Relaxed structures: amorphous B35Ti33Zr32

A learned potential made each cell by melting and quenching, and DFT then relaxed it at 0 K.

A cell of the glass, with its volume free (B34Ti32Zr31), relaxed in r2SCAN:
97
Lattice="11.3738 0 0 0 11.3738 0 0 0 11.3738" pbc="T T T"
B 2.904 2.107 0.078
Ti 9.071 10.158 0.079
Ti 2.539 5.913 0.54
B 7.89 0.963 0.663
B 1.35 1.551 0.89
Zr 5.62 2.438 0.935
B 10.501 8.564 0.887
Zr 9.011 3.283 1.117
Zr 4.857 8.409 1.317
Ti 0.346 10.819 1.451
B 11.3 2.358 1.614
Zr 1.413 8.048 1.636
Zr 3.251 0.128 1.669
Ti 0.073 4.96 1.846
Ti 8.065 8.329 1.755
B 10.509 7.164 1.908
Ti 6.587 10.978 1.96
Zr 2.51 3.459 2.094
B 7.475 1.658 2.181
Zr 5.106 5.464 2.316
Ti 9.363 0.519 2.515
B 3.096 9.334 2.712
B 2.042 5.777 2.807
Ti 8.929 5.825 2.761
Ti 10.278 9.069 3.017
Ti 0.906 1.367 3.414
Ti 7.154 3.51 3.407
B 7.828 10.002 3.559
B 7.027 5.76 3.832
Zr 4.456 2.245 3.889
Ti 10.068 3.287 3.863
B 10.885 10.961 3.917
Ti 6.468 7.886 4.016
Zr 3.354 7.398 4.056
Zr 4.829 10.267 4.103
B 2.896 0.487 4.24
Ti 1.569 9.928 4.212
Zr 0.179 6.626 4.283
B 8.645 8.77 4.442
B 9.2 10.575 4.467
Zr 7.268 0.914 4.585
B 8.176 4.868 4.711
B 9.782 5.125 5.019
Ti 2.63 4.606 5.071
Zr 5.674 5.119 5.602
B 5.086 8.506 5.698
Zr 10.118 1.045 5.834
Ti 1.91 1.785 5.795
B 5.925 2.573 5.827
B 1.487 8.007 5.932
Zr 10.659 9.348 5.926
Zr 8.527 6.887 5.967
B 4.151 3.106 6.146
B 1.517 6.176 6.183
Zr 7.41 9.706 6.207
Zr 4.36 0.63 6.522
Ti 11.255 4.477 6.533
Zr 8.227 3.476 6.74
B 6.05 7.511 6.661
Ti 3.51 7.041 6.77
B 3.982 4.522 7.165
Zr 1.833 10.033 7.545
Ti 7.062 0.627 7.715
Zr 0.17 7.115 7.851
Ti 5.538 3.048 7.963
B 7.14 7.922 7.974
Zr 4.999 9.288 8.133
Ti 2.888 2.424 8.216
Ti 2.089 4.999 8.202
B 9.242 1.805 8.327
Ti 0.104 2.315 8.272
Ti 9.246 8.465 8.473
Zr 9.723 10.945 8.512
Zr 5.529 6.024 8.639
Ti 8.568 5.952 8.632
B 7.356 9.647 8.689
B 3.488 11.276 8.694
B 11.258 4.951 8.968
B 7.197 4.178 9.087
Zr 2.797 7.501 9.532
Ti 9.448 3.767 9.568
Ti 4.605 1.37 9.886
Ti 7.528 1.962 9.878
B 0.947 5.929 9.963
Ti 1.667 0.59 10.11
B 5.934 3.534 10.075
Zr 0.251 9.255 10.212
Ti 7.11 7.938 10.31
B 4.908 8.23 10.321
Ti 3.917 4.224 10.565
Ti 3.184 9.934 10.567
Zr 6.248 10.613 10.651
Zr 0.903 3.559 10.778
Zr 10.307 1.238 10.89
Zr 10.161 6.484 10.977
B 4.877 6.577 11
Zr 7.109 5.233 11.299

A cell of the glass, with its volume free (B36Ti34Zr33), relaxed in r2SCAN:
103
Lattice="11.5826 0 0 0 11.5826 0 0 0 11.5826" pbc="T T T"
Ti 0.399 2.422 0.064
Zr 2.164 5.586 0.072
B 11.116 9.645 0.103
B 7.367 2.135 0.185
Ti 10.984 7.294 0.186
Ti 5.81 8.71 0.28
Zr 9.817 0.219 0.434
Ti 10.257 4.752 0.667
Ti 8.235 6.842 1.081
B 7.32 10.366 1.15
Zr 5.067 6.052 1.212
Ti 3.015 8.683 1.3
B 0.563 8.847 1.321
Zr 1.192 11.154 1.362
Ti 9.278 2.69 1.683
B 1.203 7.272 1.659
Zr 4.684 11.363 1.678
B 3.379 4.401 1.848
B 7.579 8.856 1.821
Ti 7.631 0.762 2.062
B 11.463 1.52 2.136
B 11.442 3.248 2.057
Ti 2.214 2.481 2.27
B 6.364 7.81 2.299
Zr 9.891 9.501 2.337
Zr 5.983 3.117 2.384
Ti 0.923 5.042 2.661
Ti 10.58 6.829 2.91
B 10.323 4.275 2.999
Ti 8.156 5.094 3.087
B 2.777 10.432 3.179
Ti 2.855 6.399 3.265
Ti 1.233 8.797 3.496
Ti 6.607 10.139 3.475
Ti 10.002 0.34 3.579
Ti 4.299 8.75 3.611
B 6.356 1.064 3.864
Ti 8.094 7.73 3.877
Ti 5.63 6.468 4.035
Ti 4.003 3.848 4.083
Ti 4.092 0.565 4.151
Ti 11.508 2.699 4.167
B 7.836 0.174 4.32
B 2.302 2.413 4.5
Zr 8.356 2.579 4.468
Zr 1.218 0.265 4.605
B 0.704 6.56 4.618
B 5.648 2.357 4.869
B 2.75 9.956 4.909
Ti 10.375 5.116 5.096
B 6.381 8.473 5.187
Ti 10.828 8.236 5.325
B 4.117 5.598 5.423
B 10.258 1.462 5.506
Ti 6.52 4.508 5.548
B 8.87 0.514 5.655
Zr 1.842 4.619 5.706
B 1.22 9.645 5.728
Zr 2.621 7.673 5.901
Ti 6.484 0.629 6.079
Zr 8.085 9.812 6.071
Zr 4.901 9.97 6.374
Zr 3.456 1.75 6.492
B 8.574 4.332 6.567
Zr 8.443 6.721 6.588
B 5.778 2.691 6.671
Zr 10.973 11.045 6.703
Zr 5.438 7.033 7.013
B 0.668 8.758 7.038
Zr 11.401 2.753 7.208
Zr 8.368 2.134 7.437
Zr 11.542 6.356 7.357
B 1.215 0.857 7.557
Ti 4.175 4.425 7.559
Zr 2.314 10.405 7.876
B 9.558 4.508 7.959
B 1.943 4.488 8.072
B 6.516 10.966 8.091
Zr 6.895 4.506 8.548
Ti 5.468 1.575 8.592
B 4.933 10.909 8.71
Ti 2.411 6.804 8.796
Zr 8.768 11.191 8.817
Zr 10.688 8.816 8.946
Zr 7.011 8.646 9.051
Zr 2.268 2.353 9.19
Ti 4.258 8.815 9.375
B 2.909 4.689 9.491
Zr 0.107 4.621 9.595
Zr 0.106 0.108 9.693
Zr 9.08 6.262 9.813
Ti 4.869 6.062 9.91
B 0.401 6.951 9.852
Zr 9.343 2.727 10.137
B 6.855 2.525 10.154
Zr 3.419 11.538 10.585
Ti 1.584 8.827 10.714
Zr 6.562 11.533 10.699
B 6.869 6.62 10.865
B 3.567 7.497 11.005
Zr 4.486 3.164 11.169
Ti 8.711 9.2 11.248
Ti 7.261 4.454 11.538

A cell of the glass, with its volume free (B34Ti32Zr31), relaxed in r2SCAN:
97
Lattice="11.3406 0 0 0 11.3406 0 0 0 11.3406" pbc="T T T"
B 1.636 0.622 0.065
B 3.117 11.029 0.248
B 8.909 8.018 0.282
Ti 9.668 10.111 0.373
Ti 2.656 6.536 0.507
Zr 11.099 7.034 0.643
Zr 5.352 2.727 1.039
Ti 7.487 0.372 1.091
Zr 10.564 3.676 1.22
Zr 8.2 5.675 1.158
Ti 6.889 8.764 1.379
Ti 11.118 0.683 1.532
Zr 5.331 5.963 1.627
Zr 1.957 9.455 1.682
B 4.035 8.191 1.985
B 10.969 9.61 2.198
Zr 4.885 10.847 2.211
Zr 2.384 1.372 2.26
Ti 3.487 4.129 2.525
Ti 9.095 8.162 2.603
B 6.112 1.526 3.005
Zr 8.2 2.703 3.193
Zr 1.113 4.338 3.163
Ti 9.342 10.946 3.167
B 4.446 1.722 3.433
Ti 2.823 6.769 3.369
B 7.229 0.357 3.47
Ti 0.257 7.945 3.693
Ti 5.421 7.897 3.777
B 4.648 5.643 3.919
Ti 1.149 10.783 4.043
Zr 11.043 1.755 4.141
Zr 9.992 5.501 4.092
Ti 7.22 6.234 4.235
B 3.58 0.369 4.253
Ti 5.56 3.605 4.302
Ti 3.522 9.401 4.306
Ti 7.458 9.528 4.406
B 9.459 7.721 4.727
B 3.355 4.773 4.767
Ti 5.657 0.731 5.114
Zr 2.88 2.392 5.4
Zr 10.292 9.784 5.64
B 10.757 7.331 5.844
Ti 7.995 4.2 5.856
Ti 1.451 8.733 5.933
Zr 8.468 0.742 5.972
Ti 4.281 6.458 5.968
B 6.283 7.653 5.956
B 4.827 8.641 5.953
Ti 10.715 3.297 6.124
Zr 1.312 5.788 6.059
B 6.76 2.402 6.174
B 3.247 4.517 6.533
B 6.589 5.986 6.469
Ti 3.525 10.841 6.542
Zr 8.512 7.481 6.865
Zr 0.397 0.883 7.079
Zr 6.522 9.879 7.093
Zr 5.439 3.911 7.374
Ti 10.147 5.149 7.475
B 7.476 5.313 7.842
B 1.018 9.852 7.89
Ti 5.749 0.964 8.003
Ti 1.499 3.532 8.099
Zr 3.027 8.495 8.093
B 10.749 2.868 8.334
Ti 11.215 7.726 8.293
Zr 8.347 2.689 8.41
Zr 5.824 7.185 8.445
B 7.886 0.231 8.493
Zr 9.95 10.396 8.636
B 0.775 5.708 8.693
B 4.74 10.227 8.81
Zr 3.252 5.595 8.875
Zr 2.604 0.257 9.189
Ti 4.043 2.745 9.548
Zr 8.593 6.515 9.7
B 1.458 7.11 9.846
B 7.168 0.992 9.919
B 6.236 2.417 9.9
Ti 10.521 4.363 10
Zr 7.239 9.697 10.035
B 8.764 0.524 10.123
Ti 6.259 4.712 10.136
Ti 10.935 1.5 10.176
B 9.904 8.478 10.23
B 1.159 5.516 10.346
Zr 0.92 9.54 10.399
Ti 5.154 0.353 10.72
B 4.741 6.324 10.664
B 6.35 7.034 10.885
Zr 4.296 8.786 10.92
Ti 8.262 2.723 11.228
B 4.11 4.754 11.178
B 3.295 1.383 11.302
Zr 1.937 3.4 11.257

A cell of the glass, with its volume free (B36Ti34Zr33), relaxed in r2SCAN:
103
Lattice="11.5247 0 0 0 11.5247 0 0 0 11.5247" pbc="T T T"
Zr 3.477 0.857 0.022
Zr 1.391 5.34 0.029
Zr 0.517 0.921 0.291
Ti 10.518 8.032 0.321
Zr 8.248 9.872 0.426
B 1.97 2.962 0.502
Ti 8.582 3.758 0.931
B 8.075 6.121 0.937
Zr 5.956 7.728 1.045
Ti 1.365 9.847 1.096
B 10.602 10.632 1.118
B 4.057 5.939 1.182
Ti 5.981 11.491 1.284
B 8.525 7.683 1.53
B 4.208 9.895 1.593
Ti 6.056 4.784 1.655
B 7.209 2.046 1.85
B 0.701 7.672 1.785
Ti 3.031 7.892 1.807
B 2.294 2.041 1.956
Zr 11.435 3.049 2.19
Zr 10.424 5.85 2.175
Zr 2.685 4.528 2.508
Zr 9.244 0.697 2.56
B 7.669 8.752 2.599
Zr 4.891 2.493 2.743
B 7.591 10.415 2.715
Ti 3.192 0.01 2.845
Zr 10.184 8.948 2.835
B 1.133 8.786 3.073
Ti 0.432 11.422 3.327
Ti 5.581 9.377 3.377
Zr 7.572 6.557 3.585
Zr 8.159 3.365 3.744
Zr 4.507 6.454 3.774
Zr 6.624 0.546 4.103
B 10.697 1.84 4.232
Zr 1.144 6.606 4.205
B 5.984 4.537 4.299
Zr 2.202 2.622 4.359
B 0.306 8.863 4.577
B 4.29 4.134 4.654
Zr 2.726 9.415 4.848
B 1.984 0.194 4.92
Ti 10.681 4.054 4.918
Zr 8.293 9.749 4.948
B 2.975 5.062 5.297
Zr 9.981 7.054 5.435
B 5.465 10.184 5.457
Ti 4.172 0.468 5.613
Ti 9.144 1.356 5.842
Ti 11.39 10.717 5.82
Zr 6.115 2.648 5.91
Ti 0.588 1.747 6.115
Ti 7.715 4.865 6.206
B 0.619 8.326 6.162
Zr 6.247 8.009 6.266
Ti 5.008 5.417 6.464
B 2.264 11.326 6.597
Ti 1.167 4.449 6.735
Ti 2.715 7.158 6.691
B 8.946 10.903 7.031
Zr 3.49 2.817 7.14
Ti 6.528 11.135 7.178
Ti 4.198 9.544 7.333
B 8.007 9.404 7.351
Ti 10.288 9.148 7.674
Ti 0.02 6.583 7.848
B 1.527 0.692 7.908
Zr 9.858 3.872 8.004
B 5.35 1.473 8.084
B 4.643 7.259 8.052
Zr 1.492 9.638 8.121
Zr 8.48 6.997 8.194
Zr 10.672 0.784 8.475
Ti 7.858 1.731 8.461
B 6.023 6.346 8.471
Zr 5.978 3.847 8.676
Ti 3.521 0.142 8.756
Zr 2.88 5.452 8.775
B 3.414 8.04 8.915
B 0.406 4.751 9.189
Ti 8.441 10.7 9.211
Zr 6.335 8.645 9.44
B 1.287 0.215 9.526
Zr 1.755 2.662 9.461
B 10.664 7.956 9.533
B 4.458 2.037 9.557
Ti 5.996 0.16 9.92
B 9.15 8.566 10.093
B 8.363 3.479 10.192
Ti 11.002 10.175 10.397
Zr 9.945 5.722 10.52
Ti 4.42 6.638 10.501
Zr 1.465 7.921 10.467
B 1.882 10.541 10.522
Ti 7.023 5.47 10.607
Ti 10.742 3.142 10.659
Ti 3.897 9.499 10.903
Ti 8.926 1.192 11.087
Ti 4.01 3.909 11.225
B 8.125 7.521 11.217
Ti 6.395 2.55 11.259

A cell of the glass, with its volume free (B34Ti32Zr31), relaxed in r2SCAN:
97
Lattice="11.3564 0 0 0 11.3564 0 0 0 11.3564" pbc="T T T"
Ti 7.633 1.66 0.039
B 8.869 8.542 0.05
B 7.289 9.212 0.086
B 1.133 9.288 0.086
Ti 3.376 5.581 0.448
Ti 9.583 6.231 0.532
B 5.883 8.443 0.781
Zr 3.414 8.991 0.837
Zr 3.207 2.6 0.948
Zr 0.715 4.41 0.878
Ti 8.992 10.665 0.909
Zr 5.964 10.938 1.255
Zr 10.534 1.792 1.432
Ti 10.691 8.353 1.445
B 9.926 4.122 1.779
B 4.766 4.231 2.058
Ti 0.976 10.082 2.201
Zr 7.598 4.553 2.29
Zr 5.196 6.575 2.345
Zr 7.836 8.207 2.295
Ti 5.709 2.235 2.398
Ti 1.792 7.251 2.629
Ti 3.442 11.347 2.835
Ti 8.167 1.435 2.865
Ti 10.268 5.977 3.064
Ti 2.952 4.88 3.226
B 9.49 3.383 3.313
B 2.928 9.217 3.406
Zr 1.417 1.253 3.504
B 7.467 10.601 3.519
Ti 0.401 3.718 3.603
B 9.667 7.989 3.62
B 5.415 4.417 3.685
B 11.316 8.005 3.773
Zr 5.425 9.129 3.758
Zr 9.898 10.328 3.825
Ti 3.855 2.636 4.291
B 8.106 0.292 4.776
Ti 1.218 9.587 4.816
Zr 5.644 0.437 4.873
Zr 7.167 6.304 4.95
Zr 7.047 3.077 5.003
Ti 3.498 7.723 5.017
B 3.478 10.067 4.982
Zr 10.418 1.749 5.134
Zr 1.036 6.071 5.195
Ti 9.689 4.574 5.281
Ti 9.767 7.691 5.803
Ti 7.635 9.567 5.754
Zr 4.337 4.88 5.925
B 5.645 7.812 6.096
Ti 1.668 3.2 6.25
B 3.94 2.593 6.518
B 2.736 9.393 6.468
Zr 2.613 0.558 6.808
Ti 8.246 1.141 6.873
B 8.9 5.868 6.94
B 10.644 5.927 6.922
B 5.8 6.34 7.011
Ti 4.898 9.831 6.966
Zr 10.629 10.712 7.102
Zr 0.616 8.118 7.309
Ti 5.605 1.489 7.602
B 0.344 1.64 7.612
Zr 3.523 7.281 7.688
Ti 7.372 7.654 7.73
Ti 10.177 3.67 7.754
Ti 7.225 4.694 7.806
B 9.403 8.781 7.824
Ti 1.23 5.286 8.026
B 8.198 2.747 8.606
B 0.999 0.503 8.832
B 4.211 11.256 8.766
Zr 3.774 3.552 8.891
Ti 9.784 6.567 8.92
B 7.411 1.303 9.097
Zr 2.365 9.69 9.098
Zr 7.858 10.333 9.168
Ti 5.342 6.146 9.266
B 2.807 0.81 9.42
Zr 9.952 1.192 9.49
Ti 0.994 2.74 9.493
B 6.679 2.853 9.454
B 3.04 5.846 9.547
B 0.026 4.868 9.883
Zr 5.29 9.209 9.865
Zr 10.682 9.501 9.948
B 1.853 4.759 10.13
B 3.616 7.389 10.196
Ti 5.182 1.353 10.313
Zr 9.128 3.987 10.527
Zr 1.162 7.098 10.47
B 3.727 11 10.53
Ti 7.292 6.979 10.823
Zr 5.899 4.232 11.245
Zr 1.443 0.306 11.333
B 4.99 7.223 11.289

A cell of the glass, with its volume free (B36Ti34Zr33), relaxed in r2SCAN:
103
Lattice="11.5248 0 0 0 11.5248 0 0 0 11.5248" pbc="T T T"
Ti 2.276 3.335 0.087
Ti 4.159 8.377 0.135
Ti 8.578 1.944 0.236
Zr 10.254 9.213 0.231
Ti 7.14 4.244 0.423
B 6.739 11.351 0.438
B 3.949 1.627 0.566
B 9.528 4.012 0.567
Ti 1.431 8.935 0.703
Zr 7.017 8.885 0.721
Zr 9.029 6.347 0.917
Ti 4.566 10.858 1.233
Zr 11.206 2.036 1.337
Ti 4.396 3.876 1.32
Ti 8.84 11.089 1.287
Zr 2.473 6.33 1.446
Ti 5.643 6.539 1.388
Ti 0.081 4.762 1.732
B 11.365 7.24 1.73
Zr 6.215 1.942 2.059
B 3.24 8.974 2.175
B 5.024 8.889 2.296
B 2.254 3.767 2.377
B 2.388 10.457 2.407
B 8.558 1.373 2.541
Zr 0.058 10.918 2.458
Ti 3.08 1.189 2.614
B 7.504 6.928 2.611
Zr 9.153 3.75 2.953
B 10.418 6.347 2.993
B 0.616 6.384 3.055
B 3.894 7.761 3.21
Zr 6.766 10.863 3.347
B 4.389 6.085 3.389
Zr 9.49 8.697 3.376
Zr 6.462 4.753 3.636
Zr 1.342 8.458 3.872
B 5.092 1.041 4.001
Zr 0.728 2.775 4.018
Zr 6.164 7.871 4.217
Ti 3.973 10.149 4.175
Zr 3.922 3.256 4.273
Ti 2.284 5.567 4.291
Zr 9.781 0.481 4.384
Ti 8.575 6.348 4.536
Ti 7.422 1.993 4.637
Ti 1.562 0.088 4.779
B 4.67 5.633 5.008
B 7.995 9.685 5.02
B 11.175 10.012 5.033
B 9.811 2.885 5.09
Zr 11.142 5.456 5.146
B 3.892 0.845 5.192
B 5.492 0.068 5.381
Ti 3.596 7.452 5.85
B 9.529 9.925 5.828
B 1.648 3.984 5.951
B 1.333 7.139 6.024
B 9.156 1.793 6.298
Ti 10.86 8.207 6.502
Ti 2.532 1.962 6.64
Zr 5.582 2.279 6.603
B 1.631 5.576 6.633
Ti 11.256 2.729 6.707
Zr 8.59 4.195 6.666
B 9.367 6.463 6.735
Ti 8.155 8.303 6.729
Zr 1.891 9.61 6.685
Zr 5.536 9.258 6.788
Zr 7.638 11.407 6.758
Zr 6.346 6.193 6.852
Zr 3.873 4.757 7.134
Zr 10.781 0.019 7.23
Ti 4.217 11.477 7.379
B 9.564 9.629 7.748
B 4.388 7.185 8.049
Ti 11.018 5.896 8.116
Ti 2.041 6.948 8.374
B 10.47 3.719 8.544
Zr 1.592 3.922 8.632
Ti 1.552 0.536 8.662
B 6.148 1.119 8.712
Zr 8.693 2.083 8.77
B 11.269 2.16 8.981
Zr 6.215 3.986 9.181
Zr 3.332 9.234 9.223
Ti 3.835 1.971 9.308
Ti 9.041 7.675 9.268
Zr 0.141 9.262 9.271
Ti 6.175 7.861 9.459
Ti 8.768 4.96 9.722
Zr 8.254 10.668 9.785
Ti 5.383 10.701 10.039
B 0.941 2.019 10.314
Zr 4.136 5.745 10.276
Ti 10.791 0.455 10.547
Ti 11.182 3.879 10.619
B 1.738 5.529 10.568
B 2.174 7.26 10.707
B 6.993 6.187 10.816
Ti 11.407 6.796 10.825
Ti 5.904 1.683 10.907
Zr 2.157 0.1 11.415
